Relaxed structures: P63mc PbI2(0001) [4H polytype] on C2/c VS4(11-1)

4 cells of PbI2(0001) on 1 of VS4(11-1), with [1-100] along [1-10]; the film is strained by +4.3% and −2.1% in the plane and −1.2% along its normal. The learned potential PET-MAD placed the film on the substrate, for up to three pairs of terminations. DFT then relaxed up to 6 Å on each side of the interface, with the rest of the substrate held and the rest of the film rigid, and the same atoms of each slab alone.

The interface (32 I, 16 Pb, 64 S and 16 V atoms), relaxed in r2SCAN+rVV10:
128
Lattice="8.1908 0 0 0.3857 9.0158 0 0 0 61.44" pbc="T T F"
S 1.699 1.77 6.745
S 8.234 4.47 6.751
S 4.492 8.752 6.776
S 3.173 3.031 7.332
S 5.238 5.632 7.39
S 7.129 3.146 7.815
S 3.028 7.844 7.846
S 7.676 7.788 7.855
V 2.952 1.054 8.625
V 1.176 3.146 8.61
V 7.258 5.567 8.617
V 5.439 7.631 8.638
S 5.195 1.031 9.421
S 1.483 5.374 9.395
S 5.028 5.406 9.394
S 0.947 1.178 9.911
S 7.475 7.574 9.861
S 2.447 2.432 10.477
S 8.229 4.449 10.473
S 4.455 8.747 10.495
S 5.953 3.006 12.305
S 3.532 5.01 12.301
S 1.911 7.703 12.29
S 5.022 6.271 12.841
S 7.114 8.906 12.899
S 0.982 2.04 13.417
S 4.524 2.079 13.383
S 0.79 6.423 13.372
V 6.931 1.88 14.165
V 4.821 4.316 14.163
V 3.043 6.401 14.152
V 0.933 8.836 14.15
S 7.073 4.293 14.943
S 3.339 8.638 14.932
S 6.882 8.676 14.898
S 0.749 1.81 15.416
S 2.841 4.446 15.474
S 5.952 3.013 16.024
S 4.332 5.707 16.014
S 1.911 7.71 16.01
S 3.461 1.954 17.915
S 7.888 6.273 17.929
S 5.467 8.276 17.925
S 6.571 0.521 18.465
S 0.473 3.157 18.523
S 2.339 0.674 18.996
S 2.917 5.306 19.041
S 6.459 5.345 19.007
V 4.592 0.651 19.776
V 2.482 3.087 19.775
V 0.675 5.146 19.789
V 6.756 7.582 19.787
S 0.24 2.927 20.522
S 4.889 2.888 20.556
S 0.818 7.559 20.567
S 2.684 5.077 21.041
S 4.777 7.712 21.098
S 3.46 1.96 21.634
S 7.887 6.279 21.649
S 6.266 8.973 21.638
S 1.207 0.489 23.483
S 6.973 2.512 23.477
S 5.342 5.218 23.475
S 0.273 3.778 24.023
S 2.329 6.384 24.145
S 4.224 3.921 24.55
S 4.801 8.546 24.602
S 8.345 8.594 24.576
V 8.263 1.819 25.337
V 6.48 3.902 25.329
V 4.366 6.336 25.35
V 2.566 8.4 25.362
S 2.329 1.813 26.11
S 6.774 6.134 26.137
S 2.143 6.196 26.159
S 6.281 1.937 26.632
S 4.579 8.333 26.612
S 1.221 0.53 27.213
S 7.768 3.198 27.187
S 5.326 5.192 27.19
I 3.219 3.049 29.92
I 3.482 7.464 30.026
I 7.12 0.686 30.071
I 7.509 5.369 30.129
Pb 1.715 0.81 31.771
Pb 5.886 3.078 31.827
Pb 1.964 5.293 31.918
Pb 6.116 7.561 31.989
I 4.344 0.923 33.693
I 0.389 3.06 33.675
I 0.682 7.645 33.723
I 4.634 5.304 33.789
I 7.053 0.956 37.007
I 3.054 3.21 37.007
I 7.246 5.464 37.007
I 3.247 7.718 37.007
Pb 4.361 0.916 38.863
Pb 0.362 3.17 38.863
Pb 4.554 5.424 38.863
Pb 0.555 7.678 38.863
I 1.665 0.879 40.719
I 5.857 3.133 40.719
I 1.858 5.387 40.719
I 6.05 7.641 40.719
I 7.152 0.854 43.986
I 3.153 3.108 43.986
I 7.344 5.362 43.986
I 3.345 7.616 43.986
Pb 1.65 0.897 45.838
Pb 5.841 3.151 45.838
Pb 1.842 5.404 45.838
Pb 6.034 7.658 45.838
I 4.344 0.933 47.687
I 0.345 3.187 47.687
I 4.537 5.441 47.687
I 0.538 7.695 47.687
I 6.987 1.033 50.989
I 2.988 3.287 50.989
I 7.18 5.541 50.989
I 3.181 7.795 50.989
Pb 4.303 0.988 52.84
Pb 0.304 3.242 52.84
Pb 4.496 5.496 52.84
Pb 0.497 7.75 52.84
I 1.617 0.939 54.697
I 5.809 3.193 54.697
I 1.81 5.447 54.697
I 6.002 7.701 54.697

The strained slab of P63mc PbI2(0001) [4H polytype] alone (32 I and 16 Pb atoms), relaxed in r2SCAN+rVV10:
48
Lattice="8.1908 0 0 0.3857 9.0158 0 0 0 38.4" pbc="T T F"
I 7.24 0.748 6.851
I 3.24 3.002 6.852
I 7.432 5.254 6.85
I 3.432 7.512 6.851
Pb 1.735 0.797 8.708
Pb 5.928 3.048 8.707
Pb 1.928 5.305 8.707
Pb 6.119 7.556 8.706
I 4.419 0.839 10.555
I 0.419 3.098 10.554
I 4.611 5.348 10.553
I 0.61 7.604 10.556
I 7.049 0.965 13.86
I 3.05 3.219 13.86
I 7.242 5.473 13.86
I 3.243 7.727 13.86
Pb 4.357 0.926 15.716
Pb 0.358 3.18 15.716
Pb 4.55 5.434 15.716
Pb 0.551 7.688 15.716
I 1.661 0.888 17.572
I 5.853 3.142 17.572
I 1.854 5.396 17.572
I 6.045 7.65 17.572
I 7.147 0.863 20.838
I 3.148 3.117 20.838
I 7.34 5.371 20.838
I 3.341 7.625 20.838
Pb 1.645 0.906 22.691
Pb 5.837 3.16 22.691
Pb 1.838 5.414 22.691
Pb 6.03 7.668 22.691
I 4.34 0.942 24.54
I 0.341 3.196 24.54
I 4.533 5.45 24.54
I 0.534 7.704 24.54
I 6.983 1.042 27.841
I 2.984 3.296 27.841
I 7.176 5.55 27.841
I 3.177 7.804 27.841
Pb 4.299 0.997 29.693
Pb 0.3 3.251 29.693
Pb 4.492 5.505 29.693
Pb 0.493 7.759 29.693
I 1.613 0.948 31.55
I 5.805 3.202 31.55
I 1.806 5.456 31.55
I 5.998 7.71 31.55
